Relaxed surfaces of Na2AgLa2B3O9 (Ima2)

Miller indices refer to the conventional cell with roughly a = 10.2 Å, b = 11.4 Å, c = 7.5 Å. A slab's termination, or an adsorbate's site, needn't be the most stable one. Unless it was free, the lattice is the bulk crystal's, which may come from another functional.

A (010) slab (4 Ag, 12 B, 8 La, 8 Na and 36 O atoms), relaxed in r2SCAN with the first 30 atoms held:
68
Lattice="7.421 0 0 0 10.1415 0 0 0 26.5437" pbc="T T F"
Ag 1.622 7.606 9.572
B 0.803 0 10.534
Na 3.735 0 10.534
O 6.846 0 10.534
Na 5.723 2.535 10.455
B 0.803 5.071 10.534
Na 3.735 5.071 10.534
O 6.846 5.071 10.534
Na 5.723 7.606 10.613
Ag 1.622 2.535 11.496
O 1.486 0.316 11.693
O 1.486 4.755 11.693
O 4.427 1.327 12.245
O 4.427 3.744 12.245
O 4.418 6.401 12.409
O 4.418 8.811 12.409
O 7.138 7.606 12.591
B 4.075 2.535 12.784
O 6.971 2.535 12.874
La 6.502 0.003 12.976
La 6.502 5.068 12.976
B 4.12 7.606 13.014
La 2.792 0.003 13.82
La 2.792 5.068 13.82
B 0.409 7.606 13.781
O 3.26 2.535 13.922
B 0.365 2.535 14.012
O 3.428 7.606 14.205
O 0.708 6.401 14.387
O 0.708 8.811 14.387
O 0.671 6.391 6.628
O 0.702 8.841 6.679
O 4.76 1.285 6.828
O 3.531 7.61 6.984
O 1.018 1.359 7.123
O 0.999 3.747 7.085
B 0.298 7.618 7.127
La 2.72 5.287 7.182
La 2.793 10.018 7.297
O 4.505 3.652 7.516
B 0.593 2.553 7.623
B 4.437 2.269 7.78
La 6.556 0.022 8.03
La 6.565 5.055 8.05
B 4.197 7.59 8.199
O 6.844 7.59 8.215
O 7.066 2.571 8.628
O 4.421 6.34 8.772
O 4.444 8.803 8.812
O 3.999 1.771 8.977
O 1.514 5.429 9.392
O 1.505 9.755 9.407
O 0.707 1.335 14.585
O 0.707 3.74 14.58
O 5.161 0.375 15.083
O 5.163 4.701 15.073
Ag 5.356 2.537 15.26
Na 2.29 2.537 15.983
Na 2.39 7.613 16.089
O 3.119 5.127 16.223
Na 7.279 5.178 16.184
Na 7.279 10.035 16.184
O 3.119 10.07 16.227
B 4.491 5.156 16.26
B 4.491 10.048 16.265
O 5.293 5.569 17.284
O 5.295 9.63 17.285
Ag 5.254 7.601 17.416

A (010) slab (4 Ag, 12 B, 8 La, 8 Na and 36 O atoms), relaxed in r2SCAN with the first 19 atoms held:
68
Lattice="7.421 0 0 0 10.1415 0 0 0 26.5437" pbc="T T F"
Ag 5.254 7.601 6.628
O 5.293 5.569 6.76
O 5.295 9.63 6.759
O 3.119 5.127 7.821
B 4.491 5.156 7.784
B 4.491 10.048 7.779
O 3.119 10.07 7.817
Na 7.279 5.178 7.86
Na 7.279 10.035 7.86
Na 2.39 7.613 7.954
Na 2.29 2.537 8.06
Ag 5.356 2.537 8.784
O 5.161 0.375 8.96
O 5.163 4.701 8.97
O 0.707 1.335 9.459
O 0.707 3.74 9.463
O 0.708 6.401 9.657
O 0.708 8.811 9.657
O 3.428 7.606 9.839
B 0.371 2.536 10.033
O 3.206 2.557 10.185
La 2.801 5.08 10.209
La 2.81 10.138 10.214
B 0.41 7.606 10.264
B 4.127 7.609 11.028
La 6.5 0.006 11.074
La 6.5 5.058 11.088
O 7.027 2.538 11.197
B 4.059 2.539 11.289
O 7.148 7.604 11.458
O 4.43 6.404 11.632
O 4.428 8.81 11.632
O 4.449 1.32 11.772
O 4.432 3.734 11.848
O 1.439 0.301 12.31
O 1.451 4.772 12.332
Ag 1.663 2.53 12.718
Na 3.681 5.156 13.448
Na 3.701 0.034 13.5
Na 5.726 2.431 13.47
B 0.816 5.105 13.505
Na 5.765 7.636 13.467
B 0.798 10.102 13.481
O 6.841 10.139 13.548
O 6.859 5.121 13.567
Ag 1.595 7.583 14.379
O 1.566 5.436 14.629
O 1.533 9.712 14.586
O 3.925 1.796 15.021
O 4.444 8.809 15.212
O 4.419 6.348 15.254
O 7.062 2.565 15.351
B 4.197 7.595 15.827
O 6.848 7.589 15.809
La 6.551 0.01 16.012
La 6.543 5.043 15.98
B 4.403 2.277 16.211
B 0.588 2.547 16.357
O 4.49 3.65 16.501
La 2.784 10.004 16.717
La 2.713 5.292 16.834
O 1.011 1.352 16.862
O 0.995 3.738 16.903
B 0.296 7.609 16.9
O 3.535 7.617 17.044
O 4.75 1.281 17.145
O 0.663 6.382 17.401
O 0.704 8.832 17.352

A (010) slab with OH added as an adsorbate (4 Ag, 12 B, 1 H, 8 La, 8 Na and 37 O atoms, net moment 1 μB), relaxed in r2SCAN with the first 23 atoms held:
70
Lattice="7.421 0 0 0 10.1415 0 0 0 26.5437" pbc="T T F"
O 0.671 6.391 6.628
O 0.702 8.841 6.679
O 4.76 1.285 6.828
O 3.531 7.61 6.984
O 1.018 1.359 7.123
O 0.999 3.747 7.085
B 0.298 7.618 7.127
La 2.72 5.287 7.182
La 2.793 10.018 7.297
O 4.505 3.652 7.516
B 0.593 2.553 7.623
B 4.437 2.269 7.78
La 6.556 0.022 8.03
La 6.565 5.055 8.05
B 4.197 7.59 8.199
O 6.844 7.59 8.215
O 7.066 2.571 8.628
O 4.421 6.34 8.772
O 4.444 8.803 8.812
O 3.999 1.771 8.977
O 1.514 5.429 9.392
O 1.505 9.755 9.407
Ag 1.622 7.606 9.572
O 6.836 0.035 10.487
Na 3.717 0.056 10.51
Na 5.725 2.447 10.534
B 0.79 5.1 10.53
O 6.834 5.084 10.479
B 0.791 10.128 10.531
Na 3.671 5.146 10.569
Na 5.773 7.633 10.553
Ag 1.608 2.547 11.402
O 1.447 0.309 11.703
O 1.441 4.791 11.705
O 4.418 3.738 12.186
O 4.442 1.324 12.271
O 4.45 8.823 12.33
O 4.435 6.402 12.361
O 7.149 7.598 12.544
B 4.037 2.544 12.736
O 7.01 2.555 12.907
B 4.094 7.624 12.902
La 6.492 0.014 12.971
La 6.482 5.052 12.953
B 0.375 7.594 13.75
O 3.152 2.562 13.817
La 2.785 5.086 13.827
La 2.776 10.139 13.781
O 3.302 7.643 14.025
B 0.35 2.527 14.082
O 0.653 6.389 14.376
O 0.658 8.788 14.384
O 0.666 1.302 14.62
O 0.704 3.721 14.667
O 5.223 0.356 15.125
O 5.149 4.672 15.065
Ag 5.292 2.517 15.236
Na 2.059 7.571 15.905
Na 2.25 2.381 15.968
O 3.11 0.179 16.18
Na 7.319 5.216 16.213
B 4.559 5.314 16.193
O 3.181 5.38 16.207
B 4.436 9.977 16.197
Na 7.206 9.798 16.255
O 5.384 5.867 17.118
O 5.104 9.16 17.054
Ag 4.094 7.389 17.792
H 2.516 9.249 17.842
O 2.301 8.335 18.078

A (010) slab with OH added as an adsorbate (4 Ag, 12 B, 1 H, 8 La, 8 Na and 37 O atoms, net moment 1 μB), relaxed in r2SCAN with the first 23 atoms held:
70
Lattice="7.421 0 0 0 10.1415 0 0 0 26.5437" pbc="T T F"
O 0.671 6.391 6.628
O 0.702 8.841 6.679
O 4.76 1.285 6.828
O 3.531 7.61 6.984
O 1.018 1.359 7.123
O 0.999 3.747 7.085
B 0.298 7.618 7.127
La 2.72 5.287 7.182
La 2.793 10.018 7.297
O 4.505 3.652 7.516
B 0.593 2.553 7.623
B 4.437 2.269 7.78
La 6.556 0.022 8.03
La 6.565 5.055 8.05
B 4.197 7.59 8.199
O 6.844 7.59 8.215
O 7.066 2.571 8.628
O 4.421 6.34 8.772
O 4.444 8.803 8.812
O 3.999 1.771 8.977
O 1.514 5.429 9.392
O 1.505 9.755 9.407
Ag 1.622 7.606 9.572
O 6.836 0.041 10.486
Na 3.717 0.055 10.51
Na 5.726 2.444 10.534
B 0.789 5.098 10.529
O 6.833 5.082 10.478
B 0.791 10.13 10.531
Na 3.67 5.145 10.566
Na 5.772 7.634 10.552
Ag 1.609 2.544 11.394
O 1.448 0.308 11.703
O 1.441 4.787 11.703
O 4.42 3.738 12.185
O 4.441 1.324 12.27
O 4.453 8.823 12.33
O 4.433 6.401 12.358
O 7.153 7.598 12.53
B 4.037 2.544 12.735
O 7.014 2.554 12.905
La 6.479 5.049 12.95
B 4.094 7.624 12.9
La 6.494 0.017 12.971
B 0.373 7.593 13.737
O 3.15 2.565 13.814
La 2.782 5.081 13.82
La 2.776 10.138 13.781
O 3.302 7.643 14.023
B 0.351 2.527 14.082
O 0.647 6.388 14.364
O 0.658 8.787 14.374
O 0.672 1.302 14.619
O 0.699 3.722 14.669
O 5.236 0.37 15.118
O 5.143 4.686 15.07
Ag 5.296 2.532 15.239
Na 2.041 7.547 15.88
Na 2.246 2.393 15.972
O 3.126 0.195 16.179
Na 7.297 5.228 16.209
B 4.543 5.329 16.193
O 3.165 5.379 16.203
B 4.454 9.995 16.192
Na 7.229 9.789 16.268
O 5.361 5.898 17.114
O 5.117 9.18 17.052
H 2.519 9.295 17.697
Ag 4.068 7.427 17.766
O 2.283 8.406 18.012

A (010) slab with O added as an adsorbate (4 Ag, 12 B, 8 La, 8 Na and 37 O atoms), relaxed in r2SCAN with the first 23 atoms held:
69
Lattice="7.421 0 0 0 10.1415 0 0 0 26.5437" pbc="T T F"
O 0.671 6.391 6.628
O 0.702 8.841 6.679
O 4.76 1.285 6.828
O 3.531 7.61 6.984
O 1.018 1.359 7.123
O 0.999 3.747 7.085
B 0.298 7.618 7.127
La 2.72 5.287 7.182
La 2.793 10.018 7.297
O 4.505 3.652 7.516
B 0.593 2.553 7.623
B 4.437 2.269 7.78
La 6.556 0.022 8.03
La 6.565 5.055 8.05
B 4.197 7.59 8.199
O 6.844 7.59 8.215
O 7.066 2.571 8.628
O 4.421 6.34 8.772
O 4.444 8.803 8.812
O 3.999 1.771 8.977
O 1.514 5.429 9.392
O 1.505 9.755 9.407
Ag 1.622 7.606 9.572
B 0.8 0.004 10.53
Na 3.712 0.056 10.516
O 6.844 0.056 10.49
Na 5.725 2.447 10.532
B 0.793 5.078 10.524
O 6.837 5.066 10.481
Na 3.673 5.143 10.569
Na 5.75 7.632 10.55
Ag 1.618 2.54 11.412
O 1.464 0.335 11.695
O 1.452 4.748 11.689
O 4.422 3.738 12.196
O 4.45 1.325 12.273
O 4.427 6.404 12.375
O 4.436 8.819 12.365
O 7.12 7.613 12.487
B 4.065 2.542 12.758
O 6.982 2.549 12.931
La 6.511 0.013 12.963
La 6.497 5.059 12.956
B 4.144 7.617 12.975
B 0.445 7.607 13.636
La 2.824 -0.001 13.807
La 2.811 5.079 13.814
O 3.228 2.558 13.881
B 0.343 2.54 14.093
O 0.767 6.397 14.221
O 3.473 7.623 14.175
O 0.784 8.806 14.229
O 0.681 1.322 14.636
O 0.686 3.745 14.658
O 5.22 0.313 15.136
O 5.168 4.746 15.103
Ag 5.357 2.535 15.225
Na 2.236 2.476 16.001
Na 2.002 7.554 15.953
O 3.108 0.134 16.221
O 3.107 5.19 16.217
B 4.467 5.206 16.244
Na 7.327 5.365 16.217
Na 7.325 9.843 16.211
B 4.455 10.092 16.266
O 7.257 7.616 16.838
O 5.222 5.64 17.33
Ag 5.402 7.615 17.316
O 5.123 9.574 17.37

A (010) slab with O added as an adsorbate (4 Ag, 12 B, 8 La, 8 Na and 37 O atoms, net moment 2 μB), relaxed in r2SCAN with the first 23 atoms held:
69
Lattice="7.421 0 0 0 10.1415 0 0 0 26.5437" pbc="T T F"
O 0.671 6.391 6.628
O 0.702 8.841 6.679
O 4.76 1.285 6.828
O 3.531 7.61 6.984
O 1.018 1.359 7.123
O 0.999 3.747 7.085
B 0.298 7.618 7.127
La 2.72 5.287 7.182
La 2.793 10.018 7.297
O 4.505 3.652 7.516
B 0.593 2.553 7.623
B 4.437 2.269 7.78
La 6.556 0.022 8.03
La 6.565 5.055 8.05
B 4.197 7.59 8.199
O 6.844 7.59 8.215
O 7.066 2.571 8.628
O 4.421 6.34 8.772
O 4.444 8.803 8.812
O 3.999 1.771 8.977
O 1.514 5.429 9.392
O 1.505 9.755 9.407
Ag 1.622 7.606 9.572
O 6.839 0.036 10.49
Na 3.712 0.053 10.514
Na 5.727 2.452 10.533
B 0.791 5.09 10.527
O 6.835 5.077 10.48
B 0.796 10.131 10.534
Na 3.673 5.147 10.566
Na 5.761 7.635 10.554
Ag 1.623 2.539 11.391
O 1.454 0.314 11.703
O 1.445 4.771 11.697
O 4.42 3.74 12.183
O 4.447 1.326 12.261
O 4.436 6.406 12.359
O 4.441 8.822 12.356
O 7.135 7.613 12.545
B 4.05 2.544 12.737
O 7.002 2.547 12.908
La 6.501 0.019 12.967
La 6.492 5.059 12.958
B 4.142 7.617 12.951
B 0.408 7.611 13.729
La 2.809 0 13.803
O 3.19 2.56 13.84
La 2.796 5.087 13.812
B 0.35 2.543 14.078
O 3.449 7.617 14.141
O 0.712 6.406 14.331
O 0.715 8.809 14.341
O 0.686 1.333 14.636
O 0.684 3.75 14.643
O 5.168 0.356 15.086
O 5.152 4.719 15.059
Ag 5.336 2.538 15.209
Na 2.268 2.53 15.977
Na 2.205 7.619 16.008
O 3.098 0.018 16.209
O 3.104 5.104 16.208
B 4.47 5.151 16.235
Na 7.364 5.291 16.244
Na 7.349 9.936 16.246
B 4.461 10.08 16.25
O 0.086 7.616 16.976
O 5.247 5.587 17.281
Ag 5.414 7.608 17.265
O 5.211 9.624 17.309

A (010) slab with O added as an adsorbate (4 Ag, 12 B, 8 La, 8 Na and 37 O atoms), relaxed in r2SCAN with the first 23 atoms held:
69
Lattice="7.421 0 0 0 10.1415 0 0 0 26.5437" pbc="T T F"
O 0.671 6.391 6.628
O 0.702 8.841 6.679
O 4.76 1.285 6.828
O 3.531 7.61 6.984
O 1.018 1.359 7.123
O 0.999 3.747 7.085
B 0.298 7.618 7.127
La 2.72 5.287 7.182
La 2.793 10.018 7.297
O 4.505 3.652 7.516
B 0.593 2.553 7.623
B 4.437 2.269 7.78
La 6.556 0.022 8.03
La 6.565 5.055 8.05
B 4.197 7.59 8.199
O 6.844 7.59 8.215
O 7.066 2.571 8.628
O 4.421 6.34 8.772
O 4.444 8.803 8.812
O 3.999 1.771 8.977
O 1.514 5.429 9.392
O 1.505 9.755 9.407
Ag 1.622 7.606 9.572
B 0.797 0.008 10.525
Na 3.723 0.064 10.504
O 6.841 0.061 10.488
Na 5.726 2.457 10.534
B 0.796 5.084 10.53
O 6.84 5.059 10.486
Na 5.76 7.626 10.542
Na 3.672 5.139 10.574
Ag 1.62 2.556 11.429
O 1.457 0.344 11.691
O 1.457 4.774 11.7
O 4.412 3.733 12.205
O 4.461 1.322 12.281
O 4.451 8.815 12.308
O 4.44 6.394 12.369
O 7.125 7.605 12.491
B 4.056 2.537 12.766
O 6.996 2.575 12.948
B 4.139 7.622 12.924
La 6.505 0.011 12.96
La 6.5 5.052 12.963
B 0.435 7.602 13.649
La 2.817 5.094 13.842
La 2.81 10.112 13.758
O 3.201 2.54 13.873
B 0.345 2.541 14.117
O 3.426 7.655 14.097
O 0.753 6.396 14.244
O 0.758 8.805 14.242
O 0.633 1.305 14.651
O 0.732 3.729 14.696
O 5.098 4.625 15.06
O 5.186 0.235 15.156
Ag 5.338 2.449 15.257
Na 2.213 2.299 15.987
Na 2.068 7.651 15.982
O 3.04 0.066 16.18
B 4.568 5.231 16.218
O 3.244 5.542 16.241
Na 7.281 9.782 16.217
Na 0.097 5.381 16.264
B 4.385 9.992 16.252
O 7.309 7.61 16.984
O 5.465 5.507 17.242
Ag 5.416 7.494 17.307
O 4.979 9.42 17.361

A (010) slab with O2H added as an adsorbate (4 Ag, 12 B, 1 H, 8 La, 8 Na and 38 O atoms, net moment 1 μB), relaxed in r2SCAN with the first 23 atoms held:
71
Lattice="7.421 0 0 0 10.1415 0 0 0 26.5437" pbc="T T F"
O 0.671 6.391 6.628
O 0.702 8.841 6.679
O 4.76 1.285 6.828
O 3.531 7.61 6.984
O 1.018 1.359 7.123
O 0.999 3.747 7.085
B 0.298 7.618 7.127
La 2.72 5.287 7.182
La 2.793 10.018 7.297
O 4.505 3.652 7.516
B 0.593 2.553 7.623
B 4.437 2.269 7.78
La 6.556 0.022 8.03
La 6.565 5.055 8.05
B 4.197 7.59 8.199
O 6.844 7.59 8.215
O 7.066 2.571 8.628
O 4.421 6.34 8.772
O 4.444 8.803 8.812
O 3.999 1.771 8.977
O 1.514 5.429 9.392
O 1.505 9.755 9.407
Ag 1.622 7.606 9.572
O 6.839 0.04 10.488
Na 3.713 0.053 10.511
Na 5.726 2.447 10.535
B 0.788 5.097 10.528
O 6.832 5.09 10.481
Na 5.765 7.627 10.549
B 0.796 10.13 10.533
Na 3.672 5.138 10.563
Ag 1.617 2.54 11.403
O 1.452 0.306 11.705
O 1.439 4.779 11.7
O 4.419 3.734 12.184
O 4.448 1.321 12.264
O 4.445 8.818 12.331
O 4.433 6.4 12.351
O 7.134 7.613 12.554
B 4.043 2.539 12.736
O 7.009 2.556 12.908
B 4.125 7.617 12.921
La 6.5 0.011 12.96
La 6.482 5.058 12.959
B 0.393 7.605 13.746
O 3.168 2.555 13.826
La 2.784 5.09 13.815
La 2.806 10.121 13.796
B 0.352 2.539 14.079
O 3.398 7.63 14.09
O 0.684 6.397 14.351
O 0.694 8.798 14.371
O 0.681 1.32 14.623
O 0.692 3.736 14.664
O 5.174 0.357 15.078
O 5.1 4.682 15.053
Ag 5.322 2.527 15.213
Na 2.262 2.417 15.959
Na 2.176 7.588 15.988
O 3.112 0.039 16.212
B 4.474 5.2 16.227
O 3.113 5.314 16.204
Na 7.379 5.272 16.247
Na 7.304 9.961 16.202
B 4.475 10.079 16.252
O 5.307 5.559 17.252
O 5.245 9.612 17.288
Ag 5.278 7.585 17.385
O 0.029 7.254 17.664
O 0.843 8.407 17.776
H 0.899 8.549 18.732

A (010) slab (4 Ag, 12 B, 8 La, 8 Na and 36 O atoms), relaxed in r2SCAN with the first 23 atoms held:
68
Lattice="7.421 0 0 0 10.1415 0 0 0 26.5437" pbc="T T F"
O 0.671 6.391 6.628
O 0.702 8.841 6.679
O 4.76 1.285 6.828
O 3.531 7.61 6.984
O 1.018 1.359 7.123
O 0.999 3.747 7.085
B 0.298 7.618 7.127
La 2.72 5.287 7.182
La 2.793 10.018 7.297
O 4.505 3.652 7.516
B 0.593 2.553 7.623
B 4.437 2.269 7.78
La 6.556 0.022 8.03
La 6.565 5.055 8.05
B 4.197 7.59 8.199
O 6.844 7.59 8.215
O 7.066 2.571 8.628
O 4.421 6.34 8.772
O 4.444 8.803 8.812
O 3.999 1.771 8.977
O 1.514 5.429 9.392
O 1.505 9.755 9.407
Ag 1.622 7.606 9.572
O 6.834 0.017 10.49
Na 3.711 0.055 10.509
Na 5.73 2.439 10.544
B 0.786 5.107 10.53
O 6.83 5.112 10.481
Na 5.767 7.624 10.546
B 0.791 10.117 10.536
Na 3.672 5.127 10.556
Ag 1.615 2.536 11.396
O 1.443 0.289 11.71
O 1.434 4.79 11.703
O 4.419 3.734 12.184
O 4.443 1.32 12.262
O 4.44 6.398 12.32
O 4.446 8.818 12.312
O 7.129 7.609 12.629
B 4.037 2.538 12.732
O 7.01 2.544 12.878
B 4.109 7.612 12.878
La 6.477 5.069 12.959
La 6.487 10.139 12.969
O 3.151 2.555 13.813
La 2.776 5.094 13.813
B 0.374 7.605 13.835
La 2.792 10.12 13.793
O 3.34 7.616 14.018
B 0.345 2.536 14.052
O 0.662 6.399 14.442
O 0.664 8.801 14.456
O 0.674 1.326 14.615
O 0.679 3.736 14.631
O 5.11 4.695 15.049
O 5.119 0.382 15.064
Ag 5.299 2.539 15.205
Na 2.256 2.482 15.946
Na 2.35 7.622 15.997
B 4.474 5.204 16.236
Na 7.28 5.173 16.201
O 3.104 5.253 16.197
O 3.088 10.043 16.199
Na 7.257 10.04 16.201
B 4.46 10.05 16.251
O 5.296 5.591 17.25
O 5.262 9.656 17.279
Ag 5.228 7.622 17.412
